Relaxed crystal structures

Li2CoAlO4 (C2/m), relaxed in r2SCAN+U:
{"group": "C2/m", "cell": {"a": 9.548, "b": 2.8, "c": 4.844, "beta": 99.76}, "sites": [["Li", "4i", 0.2555, 0, 0.7551], ["Co", "2a", 0, 0, 0], ["Al", "2d", 0, 0.5, 0.5], ["O", "4i", 0.1089, 0, 0.3733], ["O", "4i", 0.3911, 0, 0.1337]]}

LiCo2O4 (C2/c), relaxed in r2SCAN+U:
{"group": "C2/c", "cell": {"a": 7.908, "b": 7.907, "c": 5.656, "beta": 134.32}, "sites": [["Li", "4e", 0, 0.3799, 0.25], ["Co", "4a", 0, 0, 0], ["Co", "4c", 0.25, 0.25, 0], ["O", "8f", 0.0002, 0.2408, 0.5297], ["O", "8f", 0.2237, 0.0156, 0.9671]]}

Li2CoTiO4 (C2), relaxed in r2SCAN+U:
{"group": "C2", "cell": {"a": 5.753, "b": 5.763, "c": 5.2, "beta": 123.55}, "sites": [["Li", "2a", 0, 0, 0], ["Li", "2b", 0, 0.7581, 0.5], ["Co", "2a", 0, 0.4982, 0], ["Ti", "2b", 0, 0.2763, 0.5], ["O", "4c", 0.2204, 0.2426, 0.9438], ["O", "4c", 0.2437, 0.4998, 0.4991]]}

Li2CoSiO4 (I-4), relaxed in r2SCAN+U:
{"group": "I-4", "cell": {"a": 4.399, "c": 8.489}, "sites": [["Li", "2a", 0, 0, 0], ["Li", "2c", 0, 0.5, 0.25], ["Co", "2d", 0, 0.5, 0.75], ["Si", "2b", 0, 0, 0.5], ["O", "8g", 0.2824, 0.2863, 0.1112]]}

Li4Co3O7 (Cm), relaxed in r2SCAN+U:
{"group": "Cm", "cell": {"a": 9.56, "b": 2.799, "c": 8.328, "beta": 94.92}, "sites": [["Co", "2a", 0, 0, 0], ["Co", "2a", 0.0682, 0.5, 0.2936], ["Co", "2a", 0.9309, 0.5, 0.7093], ["Li", "2a", 0.1536, 0, 0.5763], ["Li", "2a", 0.8523, 0, 0.4297], ["Li", "2a", 0.2151, 0.5, 0.8492], ["Li", "2a", 0.7812, 0.5, 0.1391], ["O", "2a", 0.0025, 0.5, 0.4912], ["O", "2a", 0.0594, 0, 0.788], ["O", "2a", 0.9429, 0, 0.2154], ["O", "2a", 0.1258, 0.5, 0.0772], ["O", "2a", 0.8749, 0.5, 0.9278], ["O", "2a", 0.194, 0, 0.3453], ["O", "2a", 0.8041, 0, 0.6489]]}

Li4Co3O7 (P1), relaxed in r2SCAN+U:
{"group": "P1", "cell": {"a": 4.883, "b": 4.895, "c": 4.94, "alpha": 97.77, "beta": 97.96, "gamma": 101.6}, "sites": [["Li", "1a", 0, 0, 0], ["Li", "1a", 0.1316, 0.2882, 0.5666], ["Li", "1a", 0.7308, 0.4307, 0.8514], ["Li", "1a", 0.864, 0.7082, 0.4283], ["Co", "1a", 0.2881, 0.5683, 0.1396], ["Co", "1a", 0.4318, 0.8543, 0.7073], ["Co", "1a", 0.5792, 0.1513, 0.2766], ["O", "1a", 0.1084, 0.6525, 0.8012], ["O", "1a", 0.2487, 0.9132, 0.3535], ["O", "1a", 0.3722, 0.2276, 0.9633], ["O", "1a", 0.4911, 0.4852, 0.4665], ["O", "1a", 0.6202, 0.8039, 0.061], ["O", "1a", 0.7516, 0.0644, 0.6117], ["O", "1a", 0.9209, 0.349, 0.2132]]}

Li3CoNbO5 (P1), relaxed in r2SCAN+U:
{"group": "P1", "cell": {"a": 5.12, "b": 5.239, "c": 4.099, "alpha": 66.96, "beta": 66.42, "gamma": 83.43}, "sites": [["Nb", "1a", 0, 0, 0.05], ["Co", "1a", 0.232, 0.5835, 0.626], ["Li", "1a", 0.7903, 0.4073, 0.4381], ["Li", "1a", 0.4265, 0.199, 0.2232], ["Li", "1a", 0.5876, 0.8059, 0.8397], ["O", "1a", 0.0112, -0.0139, 0.5354], ["O", "1a", 0.1927, 0.6252, 0.1234], ["O", "1a", 0.8279, 0.3522, 0.9416], ["O", "1a", 0.3847, 0.1852, 0.7485], ["O", "1a", 0.6293, 0.7971, 0.3202]]}

Li2CoBO4 (I-4), relaxed in r2SCAN+U:
{"group": "I-4", "cell": {"a": 4.272, "c": 7.87}, "sites": [["Li", "2a", 0, 0, 0], ["Li", "2c", 0, 0.5, 0.25], ["Co", "2d", 0, 0.5, 0.75], ["B", "2b", 0, 0, 0.5], ["O", "8g", 0.307, 0.2887, 0.1075]]}

Li2SnO3 (C2/c), relaxed in r2SCAN+U:
{"group": "C2/c", "cell": {"a": 5.336, "b": 8.897, "c": 5.298, "beta": 112.29}, "sites": [["Sn", "4e", 0, 0.0899, 0.25], ["Li", "4e", 0, 0.4213, 0.25], ["Li", "4e", 0, 0.7415, 0.25], ["O", "4d", 0.25, 0.25, 0.5], ["O", "8f", 0.2697, 0.577, 0.4853]]}

Li2SnO3 (C2/m), relaxed in r2SCAN+U:
{"group": "C2/m", "cell": {"a": 5.303, "b": 9.152, "c": 5.225, "beta": 109.98}, "sites": [["Sn", "4g", 0, 0.1673, 0], ["Li", "2b", 0, 0.5, 0], ["Li", "2c", 0, 0, 0.5], ["Li", "4h", 0, 0.6572, 0.5], ["O", "4i", 0.2276, 0, 0.2384], ["O", "8j", 0.2545, 0.3252, 0.2341]]}
